Relaxed surfaces of CuTiF6 (P-1)

Miller indices refer to the conventional cell with roughly a = 5.0 Å, b = 5.1 Å, c = 5.3 Å, alpha = 62.5°, beta = 89.8°, gamma = 61.6°. A slab's termination, or an adsorbate's site, needn't be the most stable one. Unless it was free, the lattice is the bulk crystal's, which may come from another functional.

A (010) slab with F16Ti4 beyond the crystal's formula (Cu8F64Ti12), relaxed in r2SCAN+rVV10:
84
Lattice="5.2638 0 0 -0.136 19.4628 0 0 0 25.5943" pbc="T T F"
F 0.39 9.149 7.278
F 0.284 14.084 7.564
F 0.169 6.316 8.017
F 2.634 5.368 8.247
F 4.841 1.361 8.419
F 1.94 10.701 8.607
F 4.594 11.276 8.576
Ti 0.282 9.696 8.939
F 1.914 15.631 8.906
F 4.55 16.113 8.934
F 2.038 1.205 9.079
Ti 1.451 6.21 9.193
Cu 2.987 12.107 9.216
Ti 0.353 14.588 9.25
F 1.364 18.187 9.161
Cu 2.982 17.153 9.283
F 1.437 8.077 9.402
F 4.105 8.783 9.38
Ti 0.554 0.357 9.459
F 4.115 18.608 9.509
F 1.415 13.09 9.671
F 4.028 13.641 9.655
F 0.554 5.182 10.353
F 2.865 6.363 10.656
F 0.617 10.136 10.805
F 3.321 11.208 11.066
F 0.489 15.08 11.106
F 0.432 0.69 11.2
F 2.967 16.613 11.348
F 3.046 1.064 11.62
F 4.857 7.726 11.81
F 2.071 3.411 11.897
F 2.305 8.513 12.071
F 4.713 3.019 12.154
F 2.609 13.482 12.185
F 5.15 12.763 12.271
Ti 3.323 6.99 12.428
Cu 0.642 4.475 12.499
Cu 0.761 9.492 12.629
Ti 3.455 11.961 12.747
F 4.637 18.019 12.733
F 4.317 5.443 12.822
Ti 3.191 2.238 12.94
F 1.765 5.97 12.947
Cu 0.736 14.321 12.903
Ti 3.161 16.89 13.14
F 1.999 18.4 13.073
F 4.47 10.374 13.223
F 1.922 11.163 13.316
F 4.159 15.413 13.39
Cu 0.438 19.447 13.39
F 1.588 15.931 13.52
F 1.697 1.418 13.801
F 4.335 1.07 13.898
F 3.598 7.543 14.132
F 2.935 3.555 14.249
F 1.07 8.775 14.426
F 3.727 12.658 14.436
F 0.396 3.61 14.619
F 0.964 13.657 14.703
F 3.539 17.358 14.953
F 0.471 5.931 15.541
F 0.399 18.687 15.527
F 2.971 10.189 15.724
F 0.313 10.731 15.934
Ti 1.468 4.138 15.971
Cu 4.145 6.744 16.08
F 2.711 15.099 16.078
F 0.074 15.702 16.085
F 3.007 5.202 16.192
Ti 1.425 9.229 16.275
Cu 3.964 11.702 16.273
F 2.105 2.594 16.495
F 2.544 7.727 16.547
Ti 4.851 17.453 16.544
Ti 1.324 14.115 16.557
F 5.161 8.223 16.737
F 2.324 12.567 16.862
F 4.95 13.117 16.948
F 0.515 4.312 17.434
F 3.444 17.938 17.437
F 1.641 9.788 17.929
F 0.715 17.489 17.865
F 1.253 14.685 18.21

A (010) slab with F8Ti2 beyond the crystal's formula (Cu10F68Ti12), relaxed in r2SCAN+rVV10:
90
Lattice="5.2638 0 0 -0.136 19.4628 0 0 0 25.5943" pbc="T T F"
F 0.54 3.977 7.26
F 0.157 9.278 7.352
F 4.983 14.074 7.539
F 1.619 6.235 7.985
F 4.347 6.653 7.962
F 1.064 0.096 8.216
Ti 0.053 5.107 8.482
F 1.781 10.828 8.595
F 1.498 15.772 8.588
F 4.414 11.369 8.724
Cu 2.798 7.423 8.798
F 3.784 4.377 8.933
F 4.106 16.208 8.852
Ti 0.205 9.841 9.017
F 4.824 1.848 9.21
Cu 2.786 12.283 9.248
Ti 0.016 14.754 9.15
F 3.896 8.877 9.427
F 3.693 18.7 9.435
F 1.284 8.327 9.49
F 1.181 13.25 9.491
Cu 2.534 17.145 9.453
Ti 0.125 0.257 9.694
F 3.773 13.768 9.817
F 0.851 4.972 10.09
F 0.952 17.919 10.072
F 3.564 6.478 10.617
F 0.466 10.3 10.867
F 0.386 15.223 10.914
F 1.207 0.747 11.055
F 3.095 11.31 11.107
F 3.95 0.798 11.424
F 3.14 16.325 11.357
F 2.508 3.255 11.739
F 5.143 2.983 11.86
F -0.034 7.967 12.059
F 2.632 8.439 12.083
Cu 1.051 4.4 12.231
F 4.907 12.847 12.306
F 2.289 13.475 12.332
Ti 3.654 6.966 12.398
Ti 3.672 2.135 12.721
F 4.834 5.494 12.713
Cu 0.834 9.533 12.651
F 4.866 17.864 12.738
F 2.259 18.277 12.725
F 2.183 5.836 12.754
Ti 3.347 11.938 12.82
Cu 0.722 14.353 12.894
Ti 3.351 16.797 13.116
Cu 0.786 19.346 13.16
F 4.231 10.426 13.311
F 1.691 11.088 13.279
F 2.198 1.278 13.517
F 4.42 15.287 13.458
F 1.795 15.824 13.553
F 4.831 1.012 13.768
F 3.788 3.319 14.033
F 3.767 7.372 14.2
F 1.184 3.655 14.39
F 1.058 8.782 14.472
F 3.504 12.645 14.517
F 3.423 17.321 14.886
F 0.98 13.516 14.956
F 0.728 18.688 15.31
F 0.075 10.781 15.849
F 2.611 5.338 15.885
F 2.73 10.239 15.91
Ti 1.081 4.079 16.115
F 0.155 15.594 16.136
Cu 3.761 6.75 16.2
Ti 1.143 9.282 16.318
F 2.801 15.034 16.321
F 0.098 5.674 16.394
Cu 3.801 11.736 16.404
F 3.024 0.154 16.468
F 4.926 3.145 16.535
F 4.843 8.245 16.644
F 2.204 7.783 16.698
Ti 1.197 14.09 16.703
Cu 3.924 16.508 16.832
Ti 1.394 18.829 16.969
F 2.265 12.576 17.136
F 2.126 3.242 17.235
F 4.887 13.081 17.15
F 2.401 17.37 17.622
F 5.105 17.751 17.565
F 0.942 0.642 17.992
F 1.166 9.848 17.988
F 1.151 14.735 18.356

A (010) slab with F4Ti2 beyond the crystal's formula (Cu10F64Ti12), relaxed in r2SCAN+rVV10:
86
Lattice="9.7316 0 0 0.0736 10.5274 0 0 0 25.5943" pbc="T T F"
F 9.716 3.976 7.704
F 3.467 4.466 7.918
F 0.899 0.682 7.967
F 6.076 6.179 8.035
F 5.895 3.596 8.173
F 5.53 8.975 8.173
F 6.2 0.853 8.462
F 1.34 6.058 8.515
F 0.823 8.716 8.499
Ti 4.865 5.035 8.793
Cu 6.987 7.792 8.93
F 8.174 9.435 8.902
F 8.609 6.578 9.041
Cu 7.164 2.451 9.139
Ti 9.613 5.046 9.088
Cu 2.329 7.65 9.136
F 3.797 1.308 9.15
Ti 9.78 10.31 9.153
Ti 4.869 10.39 9.203
F 3.317 9.343 9.325
F 3.951 6.582 9.383
F 8.709 1.309 9.567
F 8.055 4.134 9.645
F 5.162 4.524 10.48
F 0.695 4.61 10.615
F 0.683 9.975 10.78
F 5.558 9.999 10.786
F 6.537 7.316 10.983
F 1.415 1.976 11.124
F 6.336 2.008 11.053
F 1.474 7.297 11.069
F 3.081 0.219 12.148
F 3.673 2.828 12.135
F 3.081 5.507 12.138
F 7.952 0.227 12.214
F 8.537 2.828 12.213
F 8.044 5.54 12.181
F 3.711 8.097 12.208
F 8.603 8.129 12.383
Cu 4.615 4.399 12.642
Ti 2.19 1.803 12.749
Ti 7.055 1.803 12.749
Cu 9.562 4.419 12.674
Ti 2.226 7.067 12.749
Ti 7.092 7.067 12.749
Cu 4.622 9.714 12.825
Cu 9.569 9.734 12.857
F 5.581 6.005 13.115
F 5.573 0.777 13.286
F 6.159 3.379 13.285
F 0.742 6.036 13.291
F 6.14 8.593 13.317
F 0.706 0.778 13.364
F 1.298 3.387 13.351
F 1.372 8.626 13.361
F 2.964 1.63 14.375
F 7.775 1.598 14.446
F 2.979 6.836 14.429
F 7.647 6.817 14.516
F 8.625 4.134 14.713
F 3.77 4.158 14.719
F 3.757 9.524 14.884
F 9.023 9.609 15.02
F 5.401 2.296 15.933
F 6.13 9.999 15.853
F 0.501 7.55 16.116
F 1.135 4.79 16.174
F 0.582 2.297 16.347
Ti 9.315 3.743 16.295
Ti 4.404 3.822 16.345
Cu 6.947 1.154 16.361
Cu 2.123 6.482 16.363
Ti 4.572 9.086 16.411
F 5.575 7.554 16.456
F 6.009 4.697 16.598
Cu 7.197 6.34 16.568
Ti 9.319 9.097 16.706
F 7.91 2.752 17.036
F 3.63 5.417 16.999
F 3.112 8.074 16.984
F 8.215 0.009 17.326
F 8.654 5.157 17.325
F 3.478 2.923 17.531
F 8.107 7.954 17.464
F 0.985 9.665 17.583
F 4.469 10.156 17.795
